Relaxed structures: I4/mcm CuAl2(211) on I4/mmm Bi2O2Se(112)

3 cells of CuAl2(211) on 3 of Bi2O2Se(112), with [11-3] along [3-1-1]; the film is strained by +4.2% and −4.0% in the plane and +0.0% along its normal. The learned potential PET-MAD placed the film on the substrate, for up to three pairs of terminations. DFT then relaxed up to 6 Å on each side of the interface, with the rest of the substrate held and the rest of the film rigid, and the same atoms of each slab alone.

The interface (60 Al, 54 Bi, 30 Cu, 54 O and 27 Se atoms), relaxed in r2SCAN+rVV10:
225
Lattice="5.4935 6.7008 0 -10.987 6.7008 0 0 0 46.08" pbc="T T F"
Bi -8.242 7.505 6.602
Bi -2.749 7.505 6.602
Bi 2.745 7.505 6.602
O -6.933 5.794 6.939
O -4.059 5.794 6.94
O -1.439 5.794 6.939
O 1.435 5.794 6.94
O 4.054 5.794 6.939
O -4.059 12.495 6.94
Se -0.007 2.231 6.963
Se -5.501 8.931 6.963
Se -0.007 8.931 6.963
Bi -2.75 4.15 7.574
Bi 2.744 4.15 7.574
Bi -2.75 10.851 7.574
Bi -5.495 6.309 8.525
Bi -0.002 6.309 8.525
Bi -5.495 13.009 8.525
O -6.894 4.517 9.342
O -4.098 4.517 9.344
O -1.4 4.517 9.342
O 1.396 4.517 9.344
Se -8.241 7.884 9.327
Se -2.748 7.884 9.327
Se 2.746 7.884 9.327
O -6.894 11.218 9.342
O -4.098 11.218 9.344
Bi 0.001 2.854 10.028
Bi -5.492 9.555 10.028
Bi 0.001 9.555 10.028
Bi -8.24 5.119 11.124
Bi -2.747 5.119 11.124
Bi 2.747 5.119 11.124
Se 0 0.055 11.859
O -4.12 3.405 11.859
O -1.373 3.405 11.859
O 1.373 3.405 11.859
Se -5.493 6.756 11.859
Se 0 6.756 11.859
O -6.867 10.106 11.859
O -4.12 10.106 11.859
O -1.373 10.106 11.859
Bi -2.747 1.692 12.595
Bi -8.24 8.393 12.595
Bi -2.747 8.393 12.595
Bi -5.493 3.993 13.629
Bi 0 3.993 13.629
Bi -5.493 10.693 13.629
O -1.373 2.279 14.365
O 1.373 2.279 14.365
Se -8.24 5.63 14.365
Se -2.747 5.63 14.365
Se 2.747 5.63 14.365
O -6.867 8.98 14.365
O -4.12 8.98 14.365
O -1.373 8.98 14.365
O 1.373 8.98 14.365
Bi 0 0.566 15.1
Bi -5.493 7.267 15.1
Bi 0 7.267 15.1
Bi -2.747 2.867 16.134
Bi -8.24 9.568 16.134
Bi -2.747 9.568 16.134
O -1.373 1.153 16.87
Se -5.494 4.504 16.87
Se 0 4.504 16.87
O -9.614 7.854 16.87
O -6.867 7.854 16.87
O -4.12 7.854 16.87
O -1.373 7.854 16.87
O 1.373 7.854 16.87
Se -5.494 11.204 16.87
Bi -8.24 6.141 17.606
Bi -2.747 6.141 17.606
Bi 2.747 6.141 17.606
Bi 0 1.741 18.64
Bi -5.493 8.441 18.64
Bi 0 8.441 18.64
Se -2.747 3.378 19.375
Se 2.747 3.378 19.375
O -9.614 6.728 19.375
O -6.867 6.728 19.375
O -4.12 6.728 19.375
O -1.373 6.728 19.375
O 1.373 6.728 19.375
O 4.12 6.728 19.375
Se -2.747 10.079 19.375
Bi -5.493 5.015 20.111
Bi 0 5.015 20.111
Bi -5.493 11.716 20.111
Bi -8.24 7.316 21.145
Bi -2.747 7.316 21.145
Bi 2.747 7.316 21.145
Se 0 2.252 21.881
O -6.867 5.602 21.881
O -4.12 5.602 21.881
O -1.373 5.602 21.881
O 1.373 5.602 21.881
O 4.12 5.602 21.881
Se -5.493 8.953 21.881
Se 0 8.953 21.881
O -4.12 12.303 21.881
Bi -2.776 3.879 22.555
Bi 2.8 3.848 22.725
Bi -2.757 10.576 22.661
Bi -0.003 6.192 23.563
Bi -5.478 6.302 23.583
Bi -5.513 12.905 23.576
O -4.133 4.438 24.299
O -1.339 4.431 24.298
Se -8.204 7.83 24.28
Se -2.743 7.788 24.295
O -6.868 4.492 24.372
O 1.397 4.505 24.442
Se 2.795 7.758 24.389
O -6.818 11.198 24.449
O -4.103 11.181 24.513
Bi -0.027 9.542 25.041
Bi -0.073 2.737 25.07
Bi -5.438 9.685 25.54
Bi -2.718 4.964 26.073
Bi -8.188 5.081 26.194
Bi 2.667 5.24 26.157
O -1.328 3.365 26.81
O -4.226 3.526 26.809
O -1.304 10.229 26.849
O 1.311 3.373 26.909
Se -5.559 6.629 26.885
O -6.94 10.328 27.071
Se 0.164 0.282 27.346
O -4.138 10.344 27.272
Se 0.111 6.165 27.407
Bi -8.219 8.441 27.407
Al -5.492 4.148 27.874
Bi -2.633 7.719 27.908
Al -0.083 3.731 28.044
Bi 2.188 8.404 28.649
Al -4.355 10.291 29.075
Cu -6.962 10.399 29.138
Cu -5.066 6.189 29.199
Al -9.211 6.429 29.424
Al -0.632 1.227 29.562
Al -1.111 8.973 29.832
Al -2.719 5.668 29.889
Al 2.897 5.822 30.032
Al 0.236 6.573 29.956
Al 1.844 2.713 30.143
Al -7.09 4.983 30.148
Al -6.232 8.245 30.063
Cu -1.869 3.335 30.205
Cu -4.554 3.924 30.215
Cu -3.817 8.016 30.316
Cu -5.714 12.133 30.36
Cu -1.012 5.214 31.536
Cu -10.168 7.444 31.463
Cu -2.78 9.82 31.469
Al -4.993 6.067 31.689
Al 2.315 8.181 31.668
Al -6.897 10.372 31.712
Al 1.376 5.027 32.119
Al -7.742 7.3 32.084
Al -0.484 2.822 32.202
Al -2.286 7.362 32.194
Al -0.336 9.605 32.209
Al -4.118 11.805 32.249
Al -3.097 4.157 32.439
Al 4.174 6.406 32.467
Al -4.901 8.743 32.495
Cu 1.949 2.639 32.643
Cu 0.139 7.132 32.625
Cu -7.159 4.936 32.657
Cu -6.081 6.767 33.837
Cu 3.055 4.498 33.854
Cu 1.263 8.956 33.854
Al -0.997 5.23 34.021
Al -10.16 7.445 34.002
Al -2.808 9.717 34.021
Al -1.842 2.075 34.37
Al -3.673 6.542 34.37
Al -5.504 11.009 34.37
Al -5.571 4.351 34.493
Al 1.754 6.585 34.493
Al -7.402 8.818 34.493
Al 0.902 3.449 34.793
Al -8.254 5.682 34.793
Al -0.929 7.916 34.793
Cu -3.144 4.148 34.989
Cu 4.181 6.382 34.989
Cu -4.975 8.615 34.989
Cu -0.222 1.559 36.177
Cu -2.053 6.026 36.177
Cu -3.884 10.494 36.177
Al 3.063 4.486 36.377
Al -6.093 6.719 36.377
Al 1.232 8.953 36.377
Al 0.384 5.799 36.666
Al -8.772 8.032 36.666
Al -1.448 10.266 36.666
Al -1.517 3.624 36.777
Al -3.348 8.092 36.777
Al -5.179 12.559 36.777
Al -4.184 4.949 37.113
Al 3.141 7.183 37.113
Al -6.015 9.417 37.113
Cu 0.938 3.443 37.289
Cu -8.218 5.677 37.289
Cu -0.893 7.911 37.289
Cu 2.037 5.306 38.599
Cu -7.119 7.539 38.599
Cu 0.206 9.773 38.599
Al -0.354 1.752 38.758
Al -2.185 6.219 38.758
Al -4.017 10.687 38.758
Al -6.548 5.141 38.996
Al 0.777 7.375 38.996
Al -8.379 9.609 38.996
Al -2.83 2.95 39.089
Al -4.662 7.417 39.089
Al -6.493 11.884 39.089
Al -0.241 4.461 39.234
Al -9.397 6.695 39.234
Al -2.073 8.929 39.234
Cu -4.169 5.027 39.577
Cu 3.156 7.261 39.577
Cu -6 9.495 39.577

The strained slab of I4/mcm CuAl2(211) alone (60 Al and 30 Cu atoms), relaxed in r2SCAN+rVV10:
90
Lattice="5.4935 6.7008 0 -10.987 6.7008 0 0 0 24" pbc="T T F"
Cu -5.003 5.9 6.869
Cu 2.32 8.132 6.867
Cu -6.829 10.367 6.869
Al 0.223 4.234 7.168
Al -8.927 6.472 7.17
Al -1.609 8.702 7.168
Al -0.773 1.327 7.362
Al -4.514 3.519 7.38
Al -2.6 5.795 7.359
Al 2.813 5.753 7.38
Al -6.343 7.989 7.382
Al -4.425 10.265 7.355
Al -6.992 4.711 7.646
Al 0.331 6.946 7.645
Al -8.822 9.183 7.644
Cu -2.057 3.377 7.804
Cu -3.887 7.845 7.805
Cu -5.715 12.312 7.804
Cu -0.981 5.232 9.106
Cu -10.136 7.468 9.104
Cu -2.813 9.699 9.108
Al -5.011 5.971 9.326
Al 2.313 8.204 9.325
Al -6.841 10.439 9.325
Al 1.458 5.064 9.672
Al -7.699 7.298 9.675
Al -0.375 9.53 9.674
Al -0.448 2.853 9.764
Al -2.279 7.318 9.764
Al -4.11 11.786 9.764
Al -3.106 4.194 10.04
Al 4.22 6.428 10.04
Al -4.937 8.662 10.041
Cu 2.007 2.662 10.218
Cu -7.149 4.895 10.219
Cu 0.176 7.129 10.219
Cu 3.089 4.544 11.439
Cu -6.067 6.778 11.439
Cu 1.258 9.011 11.438
Al -0.971 5.257 11.605
Al -10.127 7.49 11.605
Al -2.802 9.724 11.606
Al -1.804 2.114 11.945
Al -3.635 6.581 11.945
Al -5.466 11.048 11.945
Al -5.533 4.39 12.067
Al 1.792 6.623 12.067
Al -7.364 8.857 12.067
Al 0.94 3.487 12.368
Al -8.216 5.721 12.368
Al -0.892 7.955 12.368
Cu -3.106 4.187 12.564
Cu 4.218 6.42 12.564
Cu -4.937 8.654 12.564
Cu -0.184 1.598 13.751
Cu -2.015 6.065 13.751
Cu -3.846 10.532 13.751
Al 3.101 4.525 13.952
Al -6.055 6.758 13.952
Al 1.27 8.992 13.952
Al 0.422 5.837 14.241
Al -8.734 8.071 14.241
Al -1.41 10.305 14.241
Al -1.479 3.663 14.351
Al -3.31 8.13 14.351
Al -5.141 12.598 14.351
Al -4.146 4.988 14.687
Al 3.179 7.222 14.687
Al -5.977 9.455 14.687
Cu 0.976 3.482 14.863
Cu -8.18 5.716 14.863
Cu -0.855 7.949 14.863
Cu 2.075 5.344 16.174
Cu -7.081 7.578 16.174
Cu 0.244 9.811 16.174
Al -0.316 1.791 16.333
Al -2.147 6.258 16.333
Al -3.979 10.725 16.333
Al -6.51 5.18 16.57
Al 0.815 7.414 16.57
Al -8.341 9.647 16.57
Al -2.792 2.988 16.664
Al -4.623 7.455 16.664
Al -6.455 11.923 16.664
Al -0.203 4.5 16.809
Al -9.359 6.734 16.809
Al -2.035 8.967 16.809
Cu -4.131 5.066 17.151
Cu 3.194 7.3 17.151
Cu -5.962 9.533 17.151
